Relaxed crystal structures

NaLaRhH5 (P4/nmm), relaxed in r2SCAN:
{"group": "P4/nmm", "origin": 2, "cell": {"a": 5.197, "c": 7.561}, "sites": [["Na", "2a", 0.75, 0.25, 0], ["La", "2b", 0.75, 0.25, 0.5], ["Rh", "2c", 0.25, 0.25, 0.2648], ["H", "2c", 0.25, 0.25, 0.0427], ["H", "8j", 0.0231, 0.0231, 0.2616]]}

NaRh2O4H (P-3m1), relaxed in r2SCAN:
{"group": "P-3m1", "cell": {"a": 3.118, "c": 9.442}, "sites": [["Na", "1a", 0, 0, 0], ["Rh", "2d", "1/3", "2/3", 0.2703], ["O", "2c", 0, 0, 0.3732], ["O", "2d", "1/3", "2/3", 0.8383], ["H", "1b", 0, 0, 0.5]]}

NaBaRhH4 (P4/nmm), relaxed in r2SCAN:
{"group": "P4/nmm", "origin": 2, "cell": {"a": 5.49, "c": 7.182}, "sites": [["Na", "2a", 0.75, 0.25, 0], ["Ba", "2b", 0.75, 0.25, 0.5], ["Rh", "2c", 0.25, 0.25, 0.2347], ["H", "8j", 0.0338, 0.0338, 0.2273]]}

Na2RhH5 (P4/mmm), relaxed in r2SCAN:
{"group": "P4/mmm", "cell": {"a": 5.242, "c": 3.318}, "sites": [["Rh", "1a", 0, 0, 0], ["H", "1b", 0, 0, 0.5], ["H", "4j", 0.2239, 0.2239, 0], ["Na", "2e", 0, 0.5, 0.5]]}

KNaRhH5 (Pmmm), relaxed in r2SCAN:
{"group": "Pmmm", "cell": {"a": 5.215, "b": 5.985, "c": 3.385}, "sites": [["Rh", "1a", 0, 0, 0], ["H", "1c", 0, 0, 0.5], ["H", "4y", 0.2267, 0.1954, 0], ["Na", "1d", 0.5, 0, 0.5], ["K", "1g", 0, 0.5, 0.5]]}

KNaRhH5 (Pmm2), relaxed in r2SCAN:
{"group": "Pmm2", "cell": {"a": 5.223, "b": 3.327, "c": 6.038}, "sites": [["Rh", "1a", 0, 0, 0], ["H", "1b", 0, 0.5, 0.0589], ["H", "2e", 0.2265, 0, 0.1922], ["H", "2e", 0.2269, 0, 0.8052], ["Na", "1d", 0.5, 0.5, -0.0048], ["K", "1b", 0, 0.5, 0.5034]]}

CsNaRhH5 (Pmm2), relaxed in r2SCAN:
{"group": "Pmm2", "cell": {"a": 5.189, "b": 3.442, "c": 6.757}, "sites": [["Rh", "1a", 0, 0, 0], ["H", "1b", 0, 0.5, 0.0367], ["H", "2e", 0.2281, 0, 0.1722], ["H", "2e", 0.2285, 0, 0.8263], ["Na", "1d", 0.5, 0.5, -0.0027], ["Cs", "1b", 0, 0.5, 0.501]]}

CsNaRhH5 (Pma2), relaxed in r2SCAN:
{"group": "Pma2", "cell": {"a": 6.661, "b": 5.186, "c": 6.785}, "sites": [["Rh", "2a", 0, 0, 0], ["H", "2c", 0.25, 0.0632, 0.0398], ["H", "4d", -0.0226, 0.2249, 0.1723], ["H", "4d", -0.0209, 0.2247, 0.8257], ["Na", "2c", 0.25, 0.5123, -0.0044], ["Cs", "2c", 0.25, 0.1804, 0.4997]]}

KNaRhH5 (Pmm2), relaxed in r2SCAN:
{"group": "Pmm2", "cell": {"a": 5.6, "b": 6.702, "c": 5.634}, "sites": [["Rh", "2g", 0, 0.2327, 0], ["H", "4i", 0.2111, 0.2372, 0.2063], ["H", "4i", 0.2107, 0.2226, 0.7903], ["H", "1a", 0, 0, 0.1068], ["H", "1b", 0, 0.5, 0.002], ["Na", "1c", 0.5, 0, -0.0015], ["Na", "1a", 0, 0, 0.5185], ["K", "1d", 0.5, 0.5, -0.0142], ["K", "1b", 0, 0.5, 0.4995]]}

KNaRhH5 (Amm2), relaxed in r2SCAN:
{"group": "Amm2", "cell": {"a": 6.683, "b": 8.03, "c": 7.848}, "sites": [["K", "4d", 0, 0.2451, 0], ["Na", "4e", 0.5, 0.2417, 0.0052], ["Rh", "4c", 0.2686, 0, 0.2553], ["H", "2a", 0, 0, 0.2556], ["H", "2b", 0.5, 0, 0.3386], ["H", "4c", 0.2572, 0, 0.4656], ["H", "4c", 0.28, 0, 0.0422], ["H", "8f", 0.2733, 0.2074, 0.2539]]}

KNaRhH5 (Cm), relaxed in r2SCAN:
{"group": "Cm", "cell": {"a": 11.317, "b": 6.688, "c": 5.628, "beta": 89.43}, "sites": [["Rh", "4b", 0, 0.2369, 0], ["H", "4b", 0.1032, 0.2268, 0.209], ["H", "4b", 0.106, 0.2196, 0.7915], ["H", "4b", 0.8944, 0.2563, 0.204], ["H", "4b", 0.8979, 0.2419, 0.7893], ["H", "2a", 0.9673, 0, 0.0816], ["H", "2a", 0.5028, 0, 0.0036], ["Na", "2a", 0.0079, 0, 0.5099], ["Na", "2a", 0.2519, 0, -0.0028], ["K", "2a", 0.5032, 0, 0.5004], ["K", "2a", 0.7443, 0, -0.0039]]}

KNaRhH5 (Ama2), relaxed in r2SCAN:
{"group": "Ama2", "cell": {"a": 5.239, "b": 10.358, "c": 8.235}, "sites": [["Rh", "4b", 0.25, 0.1158, 0], ["H", "4a", 0, 0, 0.0136], ["H", "8c", 0.0417, 0.2282, -0.0033], ["H", "4b", 0.25, 0.1309, 0.2012], ["H", "4b", 0.25, 0.1074, 0.7969], ["K", "4b", 0.25, 0.8664, 0.2531], ["Na", "4b", 0.25, 0.8665, 0.8012]]}

CsNaRhH5 (Ama2), relaxed in r2SCAN:
{"group": "Ama2", "cell": {"a": 5.241, "b": 12.633, "c": 8.693}, "sites": [["Rh", "4b", 0.25, 0.0952, 0], ["H", "4a", 0, 0, 0.0244], ["H", "8c", 0.0435, 0.188, -0.0016], ["H", "4b", 0.25, 0.1056, 0.1874], ["H", "4b", 0.25, 0.0921, 0.8042], ["Cs", "4b", 0.25, 0.8637, 0.298], ["Na", "4b", 0.25, 0.8981, 0.8393]]}
